Relaxed point defects in BaTbCuSeS2 (Pnma)

Each is one defect in a periodic cell, named by the atoms that it adds and removes. Nearby atoms may have rearranged, and its site needn't be the most stable one. Unless it was free, the lattice is the bulk crystal's, which may come from another functional.

Se in place of one Ba atom (Ba11Cu12S24Se13Tb12, charge -2), loosely relaxed in r2SCAN:
72
Lattice="10.3356 0 0 0 12.1982 0 0 0 13.7048" pbc="T T T"
Ba 7.953 1.037 0.096
Ba 7.913 5.068 0.132
Ba 7.898 9.166 0.145
Se 4.482 1.047 1.475
Se 4.474 5.112 1.494
Se 4.482 9.155 1.493
S 0.588 1.032 1.63
S 0.604 5.104 1.633
S 0.6 9.151 1.625
S 7.722 3.071 2.529
S 7.71 7.112 2.534
S 7.708 11.199 2.527
Cu 2.506 1.023 2.955
Cu 2.508 5.071 2.994
Cu 2.506 9.175 2.982
Tb 10.311 3.041 3.441
Tb 5.109 3.058 3.418
Tb 5.108 7.121 3.408
Tb 10.309 7.127 3.401
Tb 5.088 11.235 3.392
Tb 10.302 11.208 3.433
Cu 7.662 1.038 3.837
Cu 7.68 5.09 3.834
Cu 7.653 9.159 3.79
S 2.545 3.047 4.231
S 2.539 11.19 4.211
S 2.546 7.127 4.304
S 5.754 1.06 5.125
S 5.747 9.154 5.147
S 5.784 5.101 5.184
Se 9.595 1.024 5.308
Se 9.637 5.099 5.317
Se 9.598 9.148 5.268
Ba 2.745 4.934 6.698
Ba 2.753 9.31 6.737
Ba 7.381 11.236 6.866
Ba 7.616 3.061 6.997
Ba 7.629 7.147 6.989
Se 1.772 12.154 7.897
Se 10.185 10.876 8.253
Se 0.659 3.182 8.4
Se 0.737 7.116 8.389
S 4.593 7.134 8.513
S 4.612 3.097 8.559
S 4.815 11.129 8.608
S 7.813 1.061 9.421
S 7.801 5.117 9.425
S 7.832 9.128 9.432
Cu 2.67 3.053 9.833
Cu 2.693 7.115 9.846
Cu 2.87 11.252 9.87
Tb 0.148 0.958 10.083
Tb 5.247 1.062 10.253
Tb 0.06 5.069 10.295
Tb 5.218 5.094 10.28
Tb 5.277 9.147 10.312
Tb 0.052 9.053 10.398
Cu 7.855 3.078 10.7
Cu 7.843 7.123 10.717
Cu 7.859 11.201 10.729
S 2.647 9.226 11.087
S 2.669 1.059 11.198
S 2.64 5.12 11.172
S 9.777 3.012 12.012
S 9.782 11.192 12.043
S 9.724 7.09 12.125
Se 5.894 3.076 12.198
Se 5.895 7.111 12.226
Se 5.906 11.206 12.21
Ba 2.431 3.073 13.574
Ba 2.465 7.15 13.569
Ba 2.44 11.211 13.573

Se in place of one Ba atom (Ba11Cu12S24Se13Tb12, charge -4), loosely relaxed in r2SCAN:
72
Lattice="10.3356 0 0 0 12.1982 0 0 0 13.7048" pbc="T T T"
Ba 7.873 5.033 0.073
Ba 7.871 9.199 0.07
Se 4.517 1.02 1.517
Se 4.511 5.109 1.531
Se 4.504 9.142 1.523
S 0.589 1.023 1.634
S 0.6 5.118 1.647
S 0.602 9.132 1.639
S 7.734 3.047 2.483
S 7.726 7.12 2.48
S 7.732 11.195 2.487
Cu 2.519 1.02 2.946
Cu 2.521 5.08 2.992
Cu 2.517 9.165 2.987
Tb 10.31 3.032 3.43
Tb 5.148 7.124 3.416
Tb 10.302 7.123 3.395
Tb 10.309 11.211 3.426
Tb 5.148 3.015 3.452
Tb 5.147 11.229 3.455
Cu 7.712 1.017 3.819
Cu 7.687 5.084 3.765
Cu 7.678 9.159 3.765
S 2.559 3.05 4.21
S 2.555 11.192 4.203
S 2.562 7.129 4.292
S 5.847 1.026 5.159
S 5.816 5.1 5.155
S 5.809 9.138 5.151
Se 9.643 1.021 5.287
Se 9.618 5.109 5.271
Se 9.615 9.131 5.258
Ba 2.709 4.946 6.669
Ba 2.7 9.338 6.688
Ba 7.613 7.126 7.03
Ba 7.644 11.171 7.048
Ba 7.65 3.05 7.058
Se 2.646 0.925 8.347
Se 0.415 3.322 8.304
Se 0.326 10.88 8.289
S 4.791 3.352 8.436
Se 0.701 7.118 8.358
S 4.856 10.843 8.438
S 4.537 7.114 8.493
S 7.755 1.016 9.442
Cu 2.655 3.205 9.477
S 7.772 5.144 9.489
S 7.766 9.065 9.505
Cu 2.681 10.971 9.562
Cu 2.643 7.106 9.852
Tb 0.368 0.992 10.017
Tb 4.883 0.998 10.019
Tb 0.019 5.095 10.302
Tb 5.197 5.105 10.301
Tb 0.001 9.124 10.296
Tb 5.209 9.108 10.307
Cu 7.832 3.065 10.701
Cu 7.827 11.169 10.709
Cu 7.807 7.1 10.789
S 2.604 5.078 11.123
S 2.599 9.169 11.106
S 2.605 1.066 11.613
S 9.764 3.033 12.013
S 9.764 11.195 12.015
Se 5.817 3.017 12.114
S 9.723 7.109 12.149
Se 5.81 11.21 12.12
Se 5.831 7.108 12.282
Ba 2.469 7.119 13.543
Ba 2.454 11.142 13.622
Ba 7.894 1.018 13.677
Ba 2.458 3.13 13.658

Se in place of one Ba atom (Ba11Cu12S24Se13Tb12, charge -1, atomic moments summing to 0.7 μB), loosely relaxed in r2SCAN:
72
Lattice="10.3356 0 0 0 12.1982 0 0 0 13.7048" pbc="T T T"
Ba 7.924 1.017 0.127
Ba 7.895 5.065 0.16
Ba 7.877 9.176 0.168
Se 4.49 1.041 1.477
Se 4.483 5.106 1.497
Se 4.488 9.151 1.497
S 0.585 1.031 1.625
S 0.6 5.103 1.632
S 0.599 9.141 1.625
S 7.723 3.063 2.542
S 7.713 7.113 2.548
S 7.708 11.192 2.543
Cu 2.506 1.021 2.951
Cu 2.507 5.061 2.991
Cu 2.507 9.173 2.983
Tb 5.111 3.048 3.427
Tb 10.315 3.04 3.438
Tb 5.113 7.116 3.413
Tb 10.31 7.119 3.405
Tb 5.092 11.228 3.406
Tb 10.306 11.202 3.423
Cu 7.666 1.03 3.85
Cu 7.683 5.087 3.842
Cu 7.656 9.157 3.807
S 2.547 3.037 4.228
S 2.538 11.192 4.212
S 2.549 7.119 4.3
S 5.766 1.045 5.146
S 5.779 5.095 5.183
S 5.75 9.152 5.165
Se 9.608 1.015 5.316
Se 9.646 5.092 5.321
Se 9.606 9.148 5.286
Ba 2.748 4.93 6.677
Ba 2.733 9.285 6.674
Ba 7.436 11.22 6.865
Ba 7.597 3.069 6.971
Ba 7.62 7.114 6.967
Se 1.878 0.148 7.902
Se 0.072 10.931 8.25
Se 0.658 3.157 8.39
Se 0.719 7.131 8.387
S 4.593 3.078 8.549
S 4.574 7.135 8.499
S 4.739 11.125 8.572
S 7.813 1.035 9.397
S 7.797 5.103 9.42
S 7.842 9.145 9.393
Cu 2.658 3.053 9.833
Cu 2.675 7.123 9.836
Cu 2.885 11.297 9.891
Tb 0.108 1.001 10.164
Tb 5.257 1.081 10.259
Tb 0.051 5.073 10.291
Tb 5.206 5.091 10.258
Tb 5.278 9.119 10.297
Tb 0.019 9.036 10.421
Cu 7.845 3.057 10.7
Cu 7.835 7.129 10.708
Cu 7.848 11.202 10.705
S 2.633 9.249 11.066
S 2.657 1.061 11.21
S 2.631 5.122 11.163
S 9.757 3.009 12.019
S 9.763 11.188 12.035
S 9.71 7.085 12.119
Se 5.891 3.073 12.191
Se 5.893 7.11 12.209
Se 5.894 11.197 12.181
Ba 2.431 3.083 13.597
Ba 2.467 7.14 13.579
Ba 2.433 11.203 13.606

Se in place of one Ba atom (Ba11Cu12S24Se13Tb12, charge -3, atomic moments summing to 0.7 μB), loosely relaxed in r2SCAN:
72
Lattice="10.3356 0 0 0 12.1982 0 0 0 13.7048" pbc="T T T"
Ba 7.889 1.018 0.009
Ba 7.868 5.039 0.094
Ba 7.866 9.19 0.091
Se 4.522 1.02 1.509
Se 4.513 5.097 1.519
Se 4.507 9.146 1.516
S 0.591 1.021 1.629
S 0.602 5.106 1.637
S 0.605 9.14 1.633
S 7.737 3.038 2.506
S 7.733 7.116 2.5
S 7.736 11.197 2.507
Cu 2.523 1.015 2.944
Cu 2.523 5.068 2.984
Cu 2.521 9.169 2.983
Tb 10.32 3.027 3.433
Tb 5.149 7.12 3.411
Tb 10.311 7.121 3.396
Tb 5.142 11.226 3.449
Tb 10.321 11.212 3.431
Tb 5.144 3.013 3.451
Cu 7.714 1.013 3.849
Cu 7.69 5.078 3.785
Cu 7.688 9.159 3.78
S 2.563 3.043 4.211
S 2.561 11.192 4.209
S 2.566 7.116 4.272
S 5.833 1.019 5.172
S 5.809 5.094 5.163
S 5.81 9.143 5.16
Se 9.656 1.021 5.308
Se 9.633 5.101 5.282
Se 9.629 9.137 5.278
Ba 2.715 9.273 6.646
Ba 2.715 4.953 6.652
Ba 7.635 3.056 7.013
Ba 7.62 7.119 7.014
Ba 7.637 11.179 7.011
Se 2.612 0.982 8.231
Se 0.465 3.327 8.342
Se 0.444 10.887 8.335
Se 0.697 7.111 8.374
S 4.732 3.336 8.487
S 4.546 7.11 8.504
S 4.759 10.872 8.477
S 7.76 1.018 9.408
S 7.771 5.131 9.464
S 7.769 9.098 9.467
Cu 2.642 11.009 9.529
Cu 2.641 3.174 9.554
Cu 2.646 7.108 9.851
Tb 0.289 1.009 10.024
Tb 4.925 1.006 10.008
Tb 0.007 5.114 10.332
Tb 5.209 5.12 10.328
Tb 0.001 9.107 10.329
Tb 5.211 9.098 10.325
Cu 7.834 3.057 10.695
Cu 7.821 11.187 10.695
Cu 7.808 7.11 10.759
S 2.603 5.085 11.135
S 2.603 9.163 11.121
S 2.597 1.053 11.484
S 9.756 3.022 12.013
S 9.751 11.207 12.009
Se 5.823 3.008 12.112
S 9.705 7.111 12.148
Se 5.809 11.22 12.111
Se 5.851 7.113 12.275
Ba 2.458 3.088 13.639
Ba 2.472 7.125 13.565
Ba 2.457 11.169 13.609

Se in place of one Tb atom (Ba12Cu12S24Se13Tb11, charge +1), loosely relaxed in r2SCAN:
72
Lattice="10.3356 0 0 0 12.1982 0 0 0 13.7048" pbc="T T T"
Ba 7.887 1.018 0.114
Ba 7.823 5.071 0.158
Ba 7.841 9.149 0.159
Se 4.497 1.013 1.518
Se 4.505 5.075 1.522
Se 4.502 9.15 1.52
S 0.622 9.148 1.646
S 0.626 1.014 1.656
S 0.629 5.079 1.653
S 7.75 3.041 2.564
S 7.757 7.114 2.584
S 7.748 11.183 2.563
Cu 2.536 1.009 2.995
Cu 2.536 5.085 2.994
Cu 2.531 9.15 2.984
Tb 5.162 3.039 3.42
Tb 10.329 3.041 3.421
Tb -0.001 7.113 3.43
Tb 5.166 7.114 3.428
Tb 5.159 11.186 3.418
Tb 10.326 11.185 3.423
Cu 7.708 1.009 3.857
Cu 7.719 5.075 3.868
Cu 7.716 9.159 3.872
S 2.58 3.049 4.291
S 2.585 7.117 4.286
S 2.578 11.176 4.29
S 5.798 1.012 5.198
S 5.798 5.073 5.194
S 5.796 9.152 5.197
Se 9.677 1.014 5.333
Se 9.692 5.061 5.355
Se 9.691 9.165 5.353
Ba 2.74 1.01 6.685
Ba 2.732 5.094 6.702
Ba 2.748 9.137 6.706
Ba 7.62 3.041 6.976
Ba 7.631 7.114 6.981
Ba 7.619 11.186 6.978
Se 0.664 7.116 8.377
Se 0.575 2.887 8.5
S 4.557 3.035 8.484
S 4.541 7.114 8.497
S 4.556 11.191 8.489
Se 0.576 11.343 8.51
S 7.76 5.085 9.416
S 7.762 9.14 9.418
S 7.878 1.014 9.486
Cu 2.661 3.117 9.808
Cu 2.633 7.11 9.841
Cu 2.662 11.12 9.822
Se 0.042 1.011 10.197
Tb 5.198 1.012 10.256
Tb 5.178 5.089 10.266
Tb 10.326 5.105 10.318
Tb 5.181 9.137 10.272
Tb 10.328 9.117 10.32
Cu 7.783 3.094 10.727
Cu 7.792 7.108 10.711
Cu 7.785 11.123 10.729
S 2.454 1.016 11.02
S 2.584 5.081 11.123
S 2.586 9.145 11.127
S 9.739 2.977 11.972
S 9.741 11.25 11.978
S 9.684 7.109 12.081
Se 5.799 3.031 12.165
Se 5.825 7.113 12.18
Se 5.803 11.195 12.168
Ba 2.444 3.031 13.567
Ba 2.474 7.107 13.57
Ba 2.447 11.197 13.564

Se in place of one Tb atom (Ba12Cu12S24Se13Tb11, charge -1), relaxed in r2SCAN:
72
Lattice="10.3356 0 0 0 12.1982 0 0 0 13.7048" pbc="T T T"
Ba 7.88 5.038 0.112
Ba 7.69 9.045 0.211
Se 4.472 1.002 1.503
Se 4.492 5.082 1.515
Se 4.46 9.162 1.528
S 0.626 1.023 1.645
S 0.635 5.084 1.653
S 0.628 9.136 1.676
S 7.749 3.001 2.517
S 7.737 7.084 2.594
S 7.726 11.187 2.551
Cu 2.533 1.018 2.989
Cu 2.536 5.087 2.994
Cu 2.517 9.185 3.015
Tb 5.162 3.025 3.406
Tb 10.32 3.053 3.418
Tb 5.152 7.112 3.421
Tb 10.323 7.116 3.42
Tb 5.142 11.205 3.428
Tb 10.313 11.176 3.397
Cu 7.705 5.032 3.82
Cu 7.695 1.004 3.852
Cu 7.691 9.168 3.864
S 2.582 3.054 4.277
S 2.576 7.155 4.278
S 2.558 11.206 4.315
S 5.8 1.02 5.206
S 5.82 5.06 5.177
S 5.784 9.152 5.201
Se 9.673 0.998 5.316
Se 9.652 5.09 5.286
Se 9.662 9.174 5.337
Ba 2.842 5.176 6.647
Ba 2.702 9.197 6.733
Ba 2.609 1.077 6.775
Ba 7.734 3.016 7.034
Ba 7.644 7.109 6.976
Ba 7.627 11.199 7.037
Se 0.829 3.37 8.093
Se 0.682 7.223 8.359
S 4.637 3.03 8.466
S 4.566 7.139 8.491
S 4.542 11.192 8.492
Se 0.51 11.342 8.613
S 7.763 5.085 9.392
S 7.736 9.109 9.417
S 7.894 0.962 9.583
Cu 2.659 3.147 9.712
Cu 2.641 7.11 9.827
Cu 2.638 11.154 9.833
Se 10.275 0.998 10.245
Tb 0.058 5.048 10.159
Tb 5.187 5.063 10.247
Tb 5.153 1.02 10.28
Tb 5.168 9.149 10.283
Tb 10.284 9.096 10.427
Cu 7.802 3.115 10.719
Cu 7.786 7.093 10.707
Cu 7.773 10.965 10.866
S 2.481 1.069 10.979
S 2.613 5.098 11.104
S 2.587 9.143 11.13
S 9.752 3.09 11.986
S 9.686 6.997 12.053
Se 5.819 3.035 12.171
Se 5.793 7.08 12.16
Se 5.736 11.188 12.197
S 9.559 10.751 12.357
Ba 2.441 3.039 13.493
Ba 2.356 11.205 13.493
Ba 2.442 7.111 13.552
Ba 8.045 0.962 13.673

Se in place of one Tb atom (Ba12Cu12S24Se13Tb11, charge -3), loosely relaxed in r2SCAN:
72
Lattice="10.3356 0 0 0 12.1982 0 0 0 13.7048" pbc="T T T"
Ba 7.868 9.127 0.141
Ba 7.799 5.166 0.202
Se 4.507 1.004 1.518
Se 4.501 5.062 1.537
Se 4.5 9.128 1.517
S 0.668 1.003 1.645
S 0.69 5.072 1.688
S 0.668 9.107 1.66
S 7.771 3.013 2.516
S 7.77 11.195 2.531
S 7.763 7.105 2.599
Cu 2.567 1.002 2.995
Cu 2.57 5.073 3.04
Cu 2.564 9.146 3.003
Tb 0.014 3.037 3.41
Tb 0.029 7.062 3.407
Tb 5.165 7.08 3.419
Tb 0.03 11.157 3.365
Tb 5.169 11.192 3.392
Tb 5.199 3.005 3.451
Cu 7.725 1.02 3.837
Cu 7.726 5.01 3.849
Cu 7.726 9.149 3.801
S 2.605 3.025 4.309
S 2.603 7.114 4.3
S 2.597 11.176 4.296
S 5.812 9.113 5.146
S 5.839 0.981 5.194
S 5.837 5.043 5.195
Se 9.713 0.978 5.28
Se 9.677 5.038 5.308
Se 9.719 9.089 5.258
Ba 2.814 5.107 6.72
Ba 2.588 1.017 6.845
Ba 2.675 9.156 6.76
Ba 7.72 11.026 6.792
Ba 7.654 7.048 6.954
Ba 7.908 2.884 7.329
Se 0.845 3.257 8.238
Se 0.655 11.118 8.31
Se 0.688 7.113 8.361
S 4.64 3.057 8.524
S 4.573 7.126 8.488
S 4.51 11.172 8.491
S 7.503 0.403 9.206
S 7.746 9.033 9.347
S 7.777 5.206 9.425
Cu 2.67 3.046 9.841
Cu 2.65 7.121 9.83
Cu 2.579 11.225 9.821
Tb 0.006 9.21 10.244
Tb 5.183 9.18 10.246
Tb 5.089 1.011 10.333
Tb 0.06 5.048 10.275
Tb 5.198 5.092 10.278
Se 8.956 1.636 10.402
Cu 7.819 7.152 10.73
Cu 7.786 10.837 10.8
Cu 7.78 3.56 10.978
S 2.543 1.036 11.088
S 2.638 5.113 11.125
S 2.605 9.136 11.114
S 9.732 7.134 12.042
Se 5.799 3.092 12.239
Se 5.81 7.144 12.177
S 9.668 10.903 12.175
Se 5.817 11.163 12.222
S 9.816 3.51 12.394
Ba 2.414 11.21 13.433
Ba 2.473 3.018 13.48
Ba 2.447 7.113 13.531
Ba 8.152 1.055 13.561

Se in place of one Tb atom (Ba12Cu12S24Se13Tb11, charge -2, atomic moments summing to 0.7 μB), relaxed in r2SCAN:
72
Lattice="10.3356 0 0 0 12.1982 0 0 0 13.7048" pbc="T T T"
Ba 7.799 5.165 0.212
Ba 7.858 9.13 0.152
Se 4.509 1.002 1.513
Se 4.511 5.054 1.534
Se 4.507 9.124 1.526
S 0.665 1.003 1.653
S 0.685 5.071 1.692
S 0.665 9.112 1.666
S 7.769 3.011 2.527
S 7.77 11.195 2.54
S 7.765 7.104 2.607
Cu 2.568 0.999 2.998
Cu 2.572 5.065 3.038
Cu 2.563 9.135 3.006
Tb 0.012 3.036 3.418
Tb 5.189 3 3.442
Tb 0.028 7.068 3.411
Tb 5.17 7.081 3.426
Tb 0.025 11.159 3.385
Tb 5.17 11.185 3.398
Cu 7.72 1.016 3.845
Cu 7.73 9.144 3.82
Cu 7.726 5.015 3.853
S 2.601 3.022 4.317
S 2.605 7.099 4.307
S 2.598 11.172 4.295
S 5.831 0.984 5.203
S 5.834 5.036 5.206
S 5.811 9.114 5.156
Se 9.697 0.995 5.307
Se 9.679 5.039 5.324
Se 9.724 9.091 5.267
Ba 2.774 5.087 6.729
Ba 2.592 0.994 6.819
Ba 2.689 9.155 6.753
Ba 7.725 11.027 6.805
Ba 7.662 7.075 6.958
Ba 7.72 2.945 7.175
Se 0.754 3.2 8.336
Se 0.668 11.111 8.306
Se 0.696 7.113 8.367
S 4.596 3.045 8.522
S 4.57 7.111 8.486
S 4.529 11.169 8.498
S 7.522 0.452 9.245
S 7.79 5.198 9.424
S 7.744 9.053 9.365
Cu 2.642 3.034 9.844
Cu 2.659 7.118 9.837
Cu 2.583 11.212 9.82
Se 9.149 1.687 10.084
Tb 5.026 0.975 10.327
Tb 0.064 5.142 10.329
Tb 5.214 5.085 10.266
Tb 0.007 9.234 10.251
Tb 5.179 9.159 10.258
Cu 7.816 7.152 10.729
Cu 7.771 10.89 10.794
Cu 7.915 3.499 10.942
S 2.511 1.03 11.096
S 2.654 5.103 11.134
S 2.601 9.137 11.121
S 9.719 7.17 12.066
Se 5.905 3.035 12.155
Se 5.814 7.123 12.178
S 9.649 10.966 12.157
Se 5.803 11.163 12.221
S 9.814 3.492 12.389
Ba 2.472 3.021 13.502
Ba 2.459 7.11 13.546
Ba 2.413 11.199 13.457
Ba 8.146 1.041 13.623

Se in place of one Cu atom (Ba12Cu11S24Se13Tb12, charge +3), loosely relaxed in r2SCAN:
72
Lattice="10.3356 0 0 0 12.1982 0 0 0 13.7048" pbc="T T T"
Ba 7.872 1.033 0.182
Ba 7.872 5.064 0.183
Ba 7.889 9.153 0.208
Se 4.51 1.014 1.503
Se 4.51 5.08 1.503
Se 4.53 9.144 1.521
S 0.619 1.02 1.651
S 0.62 5.077 1.651
S 0.607 9.146 1.667
S 7.752 3.049 2.6
S 7.753 7.094 2.6
S 7.753 11.202 2.601
Cu 2.54 1.019 2.975
Cu 2.54 5.078 2.976
Cu 2.543 9.15 2.968
Tb 5.156 3.047 3.407
Tb 10.333 3.047 3.427
Tb 5.171 7.117 3.424
Tb 10.323 7.114 3.445
Tb 5.171 11.176 3.423
Tb 10.323 11.18 3.444
Cu 7.706 1.012 3.879
Cu 7.707 5.086 3.879
Cu 7.708 9.148 3.878
S 2.583 7.126 4.231
S 2.583 11.17 4.231
S 2.583 3.049 4.274
S 5.779 1.029 5.215
S 5.779 5.064 5.214
S 5.785 9.146 5.188
Se 9.685 9.149 5.332
Se 9.689 1.039 5.372
Se 9.689 5.057 5.373
Ba 2.719 0.923 6.578
Ba 2.722 5.173 6.577
Ba 2.711 9.148 6.65
Ba 7.607 3.049 6.858
Ba 7.623 7.143 6.944
Ba 7.622 11.153 6.946
Se 0.656 7.121 8.347
Se 0.66 11.176 8.348
Se 0.815 3.051 8.358
S 4.56 7.12 8.487
S 4.56 11.177 8.487
S 4.344 3.05 8.596
S 7.748 1.031 9.357
S 7.751 5.068 9.354
S 7.762 9.148 9.411
Cu 2.63 7.252 9.783
Cu 2.634 11.045 9.789
Se 2.588 3.059 10.065
Tb 5.278 0.864 10.347
Tb 10.239 0.871 10.314
Tb 5.285 5.234 10.345
Tb 10.234 5.228 10.313
Tb 5.19 9.149 10.252
Tb 0.007 9.151 10.254
Cu 7.811 3.048 10.689
Cu 7.789 7.129 10.711
Cu 7.788 11.171 10.71
S 2.585 0.754 11.084
S 2.591 5.342 11.076
S 2.595 9.145 11.146
S 9.774 3.049 11.945
Se 5.806 3.051 12.111
S 9.684 7.135 12.058
S 9.683 11.163 12.057
Se 5.855 7.148 12.208
Se 5.852 11.151 12.206
Ba 2.457 3.042 13.657
Ba 2.454 7.154 13.666
Ba 2.451 11.137 13.664

Se in place of one Cu atom (Ba12Cu11S24Se13Tb12, charge +1), loosely relaxed in r2SCAN:
72
Lattice="10.3356 0 0 0 12.1982 0 0 0 13.7048" pbc="T T T"
Ba 7.763 1.013 0.136
Ba 7.763 5.084 0.135
Ba 7.793 9.151 0.122
Se 4.505 1.013 1.511
Se 4.505 5.082 1.51
Se 4.537 9.145 1.516
S 0.627 1.012 1.661
S 0.627 5.086 1.661
S 0.629 9.148 1.678
S 7.76 3.049 2.562
S 7.767 7.111 2.56
S 7.767 11.183 2.562
Cu 2.54 1.01 2.994
Cu 2.54 5.085 2.993
Cu 2.558 9.15 2.991
Tb 5.177 3.048 3.413
Tb 10.33 3.048 3.435
Tb 5.189 7.122 3.428
Tb 10.334 7.112 3.436
Tb 5.188 11.172 3.427
Tb 10.334 11.183 3.434
Cu 7.743 1.008 3.848
Cu 7.744 5.089 3.848
Cu 7.723 9.146 3.854
S 2.594 3.049 4.27
S 2.597 7.117 4.259
S 2.597 11.177 4.259
S 5.822 1.001 5.16
S 5.822 5.094 5.159
S 5.814 9.146 5.183
Se 9.686 9.148 5.328
Se 9.707 1.029 5.357
Se 9.709 5.068 5.356
Ba 2.819 0.989 6.654
Ba 2.818 5.107 6.654
Ba 2.65 9.148 6.673
Ba 7.609 3.048 6.913
Ba 7.649 7.122 6.975
Ba 7.646 11.175 6.977
S 4.782 3.049 8.242
Se 0.634 7.079 8.377
S 4.554 7.148 8.423
S 4.551 11.149 8.427
Se 0.633 11.212 8.375
Se 0.94 3.053 8.556
S 7.785 1.025 9.403
S 7.788 5.072 9.401
S 7.761 9.147 9.403
Cu 2.642 7.291 9.743
Cu 2.638 11.015 9.752
Tb 5.173 1.035 10.136
Tb 5.177 5.061 10.132
Tb 5.182 9.148 10.245
Tb 0.001 9.146 10.259
Tb 10.267 0.916 10.412
Tb 10.266 5.176 10.417
Se 2.396 3.067 10.506
Cu 7.756 3.049 10.705
Cu 7.782 7.114 10.702
Cu 7.78 11.186 10.7
S 2.591 0.667 11.124
S 2.599 5.443 11.122
S 2.584 9.147 11.136
S 9.599 3.046 12.102
Se 5.707 3.051 12.085
Se 5.797 7.083 12.112
S 9.661 7.151 12.087
S 9.66 11.142 12.087
Se 5.795 11.211 12.113
Ba 2.407 3.043 13.693
Ba 2.46 7.167 13.656
Ba 2.461 11.126 13.65

Se in place of one Cu atom (Ba12Cu11S24Se13Tb12, charge +2, atomic moments summing to 0.7 μB), relaxed in r2SCAN:
72
Lattice="10.3356 0 0 0 12.1982 0 0 0 13.7048" pbc="T T T"
Ba 7.923 1.018 0.149
Ba 7.924 5.085 0.149
Ba 7.927 9.146 0.166
Se 4.518 1.013 1.519
Se 4.517 5.079 1.52
Se 4.529 9.147 1.534
S 0.634 1.019 1.643
S 0.633 5.079 1.644
S 0.622 9.148 1.651
S 7.747 3.05 2.576
S 7.747 7.104 2.577
S 7.747 11.191 2.577
Cu 2.545 1.015 2.985
Cu 2.545 5.083 2.987
Cu 2.543 9.149 2.982
Tb 5.162 3.047 3.435
Tb 10.332 3.047 3.409
Tb 5.168 7.109 3.434
Tb 10.322 7.123 3.427
Tb 5.169 11.184 3.434
Tb 10.322 11.172 3.425
Cu 7.687 1.009 3.854
Cu 7.687 5.09 3.854
Cu 7.704 9.147 3.861
S 2.578 3.049 4.272
S 2.579 7.118 4.251
S 2.579 11.178 4.251
S 5.785 1.031 5.224
S 5.785 5.063 5.224
S 5.791 9.146 5.191
Se 9.668 1.015 5.313
Se 9.668 5.082 5.313
Se 9.678 9.15 5.313
Ba 2.632 0.98 6.635
Ba 2.635 5.118 6.636
Ba 2.732 9.146 6.653
Ba 7.682 3.049 6.909
Ba 7.622 7.14 6.963
Ba 7.62 11.158 6.962
Se 0.539 3.051 8.192
Se 0.654 7.146 8.315
Se 0.653 11.15 8.316
S 4.559 7.107 8.486
S 4.558 11.192 8.486
S 4.263 3.051 8.694
S 7.72 1.026 9.381
S 7.723 5.072 9.38
S 7.761 9.148 9.413
Cu 2.623 7.285 9.756
Cu 2.623 11.012 9.757
Tb 10.289 0.965 10.205
Tb 10.288 5.135 10.203
Tb 5.189 9.149 10.248
Tb 0.004 9.148 10.262
Tb 5.251 0.88 10.376
Se 2.734 3.051 10.377
Tb 5.254 5.221 10.377
Cu 7.82 3.048 10.707
Cu 7.802 7.111 10.706
Cu 7.801 11.187 10.706
S 2.572 0.689 11.102
S 2.577 5.408 11.097
S 2.596 9.147 11.149
S 9.797 3.049 11.953
S 9.714 7.098 12.013
S 9.712 11.197 12.014
Se 5.865 3.05 12.168
Se 5.867 7.159 12.218
Se 5.866 11.139 12.219
Ba 2.494 3.046 13.686
Ba 2.465 7.147 13.654
Ba 2.464 11.141 13.655

Ba in place of one S atom (Ba13Cu12S23Se12Tb12, charge +2), loosely relaxed in r2SCAN:
72
Lattice="10.3356 0 0 0 12.1982 0 0 0 13.7048" pbc="T T T"
Ba 7.808 1.016 0.188
Ba 7.808 5.086 0.187
Ba 7.824 9.15 0.204
Se 4.544 5.086 1.55
Se 4.559 9.149 1.55
S 0.697 1.011 1.605
Se 4.545 1.013 1.551
S 0.697 5.09 1.605
S 0.678 9.15 1.554
S 7.804 3.05 2.603
S 7.761 7.106 2.604
S 7.761 11.193 2.605
Cu 2.577 1.027 3.005
Cu 2.577 5.072 3.005
Cu 2.564 9.15 2.961
Tb 0.099 3.05 3.29
Tb 0.045 7.173 3.314
Tb 0.046 11.125 3.315
Tb 5.2 3.051 3.402
Tb 5.183 7.13 3.455
Tb 5.184 11.168 3.454
Cu 7.737 1.039 3.871
Cu 7.739 5.061 3.868
Cu 7.721 9.149 3.88
S 2.598 7.142 4.254
S 2.597 11.154 4.254
S 2.635 3.05 4.357
Se 9.807 0.924 5.194
Se 9.805 5.177 5.194
S 5.816 9.149 5.233
S 5.853 1.044 5.254
S 5.857 5.058 5.251
Se 9.725 9.15 5.283
Ba 2.391 0.87 6.678
Ba 2.389 5.226 6.675
Ba 2.633 9.147 6.72
Ba 8.665 3.05 6.973
Ba 7.662 7.133 6.963
Ba 7.66 11.169 6.964
Ba 5.489 3.057 7.528
Se 0.516 7.122 8.423
Se 0.515 11.172 8.422
S 4.436 7.017 8.512
S 4.433 11.274 8.515
Se 0.87 3.049 8.563
S 7.571 1.083 9.339
S 7.573 5.017 9.34
S 7.651 9.149 9.406
Cu 3.091 3.047 9.646
Cu 2.528 7.106 9.851
Cu 2.525 11.19 9.852
Tb 5.06 9.148 10.21
Tb 10.225 9.149 10.328
Tb 10.233 0.994 10.375
Tb 10.236 5.105 10.376
Tb 5.049 0.913 10.512
Tb 5.052 5.186 10.514
Cu 7.65 3.049 10.651
Cu 7.686 7.107 10.697
Cu 7.685 11.189 10.698
S 2.496 9.147 11.113
S 2.466 0.987 11.167
S 2.469 5.111 11.167
S 9.561 3.048 12.046
S 9.562 7.11 12.067
S 9.562 11.187 12.065
Se 5.777 3.049 12.249
Se 5.766 7.195 12.227
Se 5.765 11.102 12.226
Ba 2.501 3.048 13.547
Ba 2.513 7.129 13.565
Ba 2.516 11.167 13.562
